Relaxed structures: R-3m KLaS2(0001) on P63/mmc WSe2(0001)

4 cells of KLaS2(0001) on 7 of WSe2(0001), with [2-1-10] along [5-4-10]; the film is strained by +2.2% and +2.2% in the plane and −1.8% along its normal. The learned potential PET-MAD placed the film on the substrate, for up to three pairs of terminations. DFT then relaxed up to 6 Å on each side of the interface, with the rest of the substrate held and the rest of the film rigid, and the same atoms of each slab alone.

The interface (12 K, 12 La, 24 S, 56 Se and 28 W atoms), relaxed in r2SCAN+rVV10:
132
Lattice="-1.6497 8.5719 0 -6.5986 -5.7146 0 0 0 60.48" pbc="T T F"
Se -6.592 -1.912 6.929
Se -3.293 -1.912 6.929
Se -4.942 0.946 6.929
Se -1.643 0.946 6.929
Se -6.592 3.803 6.929
Se -3.293 3.803 6.929
Se -1.643 6.66 6.929
W -6.595 -3.817 8.592
W -4.945 -0.959 8.592
W -1.646 -0.959 8.592
W -6.595 1.898 8.592
W -3.296 1.898 8.592
W -4.945 4.755 8.592
W -1.646 4.755 8.592
Se -6.595 -1.912 10.253
Se -3.296 -1.912 10.253
Se -4.945 0.945 10.253
Se -1.646 0.945 10.253
Se -6.595 3.803 10.253
Se -3.296 3.803 10.253
Se -1.646 6.66 10.253
Se -6.599 -3.81 13.569
Se -4.949 -0.952 13.569
Se -1.65 -0.952 13.569
Se -6.599 1.905 13.569
Se -3.299 1.905 13.569
Se -4.949 4.762 13.569
Se -1.65 4.762 13.569
W -6.599 -1.905 15.235
W -3.299 -1.905 15.235
W -4.949 0.952 15.235
W -1.65 0.952 15.235
W -6.599 3.81 15.235
W -3.299 3.81 15.235
W -1.65 6.667 15.235
Se -6.599 -3.81 16.901
Se -4.949 -0.952 16.901
Se -1.65 -0.952 16.901
Se -6.599 1.905 16.901
Se -3.299 1.905 16.901
Se -4.949 4.762 16.901
Se -1.65 4.762 16.901
Se -6.599 -1.905 20.11
Se -3.299 -1.905 20.11
Se -4.949 0.952 20.11
Se -1.65 0.952 20.11
Se -6.599 3.81 20.11
Se -3.299 3.81 20.11
Se -1.65 6.667 20.11
W -6.599 -3.81 21.777
W -4.949 -0.952 21.777
W -1.65 -0.952 21.777
W -6.599 1.905 21.777
W -3.299 1.905 21.777
W -4.949 4.762 21.777
W -1.65 4.762 21.777
Se -6.599 -1.905 23.443
Se -3.299 -1.905 23.443
Se -4.949 0.952 23.443
Se -1.65 0.952 23.443
Se -6.599 3.81 23.443
Se -3.299 3.81 23.443
Se -1.65 6.667 23.443
Se -6.583 -3.764 26.709
Se -4.933 -0.909 26.706
Se -1.64 -0.909 26.708
Se -6.586 1.941 26.707
Se -3.284 1.947 26.713
Se -4.929 4.809 26.708
Se -1.636 4.804 26.703
W -6.583 -1.851 28.376
W -3.29 -1.858 28.381
W -4.935 0.986 28.376
W -1.632 0.991 28.376
W -6.576 3.851 28.368
W -3.279 3.857 28.377
W -1.644 6.701 28.374
Se -6.567 -3.758 30.023
Se -1.637 -0.915 30.047
Se -6.598 1.941 30.024
Se -3.284 1.95 30.039
Se -4.932 4.809 30.043
Se -4.937 -0.908 30.056
Se -1.634 4.805 30.054
K -1.274 1.225 32.95
K -5.303 2.741 32.953
S -5.353 -3.967 34.634
S -2.025 -1.041 34.745
S -6.129 0.412 34.717
S -2.859 3.18 34.655
La -6.963 -1.985 36.098
La -4.496 5.151 36.12
La -3.685 0.819 36.23
La -7.808 2.247 36.215
S -4.516 -1.574 37.659
S -1.187 1.352 37.67
S -5.319 2.776 37.678
S -2.037 5.569 37.653
K -5.327 -3.922 39.726
K -2.027 -1.065 39.726
K -6.152 0.364 39.726
K -2.852 3.221 39.726
S -6.976 -2.017 41.797
S -3.677 0.84 41.797
S -7.801 2.268 41.797
S -4.502 5.126 41.797
La -4.501 -1.54 43.291
La -1.202 1.317 43.291
La -5.326 2.746 43.291
La -2.026 5.603 43.291
S -5.326 -3.921 44.789
S -2.026 -1.064 44.789
S -6.151 0.365 44.789
S -2.851 3.222 44.789
K -6.976 -2.017 46.858
K -3.677 0.84 46.858
K -7.801 2.269 46.858
K -4.502 5.126 46.858
S -4.489 -1.506 48.893
S -1.214 1.284 48.884
S -5.339 2.712 48.884
S -2.015 5.637 48.893
La -5.317 -3.897 50.331
La -2.842 3.246 50.331
La -2.032 -1.089 50.44
La -6.156 0.34 50.44
S -6.987 -2.047 51.837
S -4.513 5.096 51.837
S -3.659 0.89 51.922
S -7.783 2.319 51.922
K -1.186 1.356 53.622
K -5.311 2.785 53.622

The strained slab of R-3m KLaS2(0001) alone (12 K, 12 La and 24 S atoms), relaxed in r2SCAN+rVV10:
48
Lattice="-1.6497 8.5719 0 -6.5986 -5.7146 0 0 0 34.56" pbc="T T F"
K -1.215 1.266 6.932
K -5.339 2.695 6.932
S -5.339 -3.968 8.615
S -2.864 3.175 8.615
S -2.007 -1.017 8.727
S -6.131 0.412 8.727
La -6.96 -1.984 10.101
La -4.486 5.16 10.101
La -3.678 0.824 10.223
La -7.803 2.253 10.223
S -4.51 -1.574 11.643
S -2.035 5.569 11.643
S -1.183 1.365 11.665
S -5.307 2.793 11.665
K -5.323 -3.915 13.712
K -2.024 -1.058 13.712
K -6.148 0.37 13.712
K -2.849 3.228 13.712
S -6.973 -2.011 15.782
S -3.674 0.846 15.782
S -7.798 2.275 15.782
S -4.498 5.132 15.782
La -4.497 -1.534 17.277
La -1.198 1.324 17.277
La -5.322 2.752 17.277
La -2.023 5.61 17.277
S -5.322 -3.915 18.774
S -2.023 -1.058 18.774
S -6.147 0.371 18.774
S -2.848 3.228 18.774
K -6.973 -2.011 20.843
K -3.674 0.847 20.843
K -7.798 2.275 20.843
K -4.498 5.133 20.843
S -4.486 -1.5 22.878
S -1.211 1.29 22.87
S -5.335 2.719 22.87
S -2.012 5.643 22.878
La -5.314 -3.891 24.317
La -2.839 3.253 24.317
La -2.028 -1.083 24.425
La -6.152 0.346 24.425
S -6.984 -2.041 25.822
S -4.51 5.102 25.822
S -3.656 0.897 25.908
S -7.78 2.325 25.908
K -1.183 1.362 27.608
K -5.307 2.791 27.608
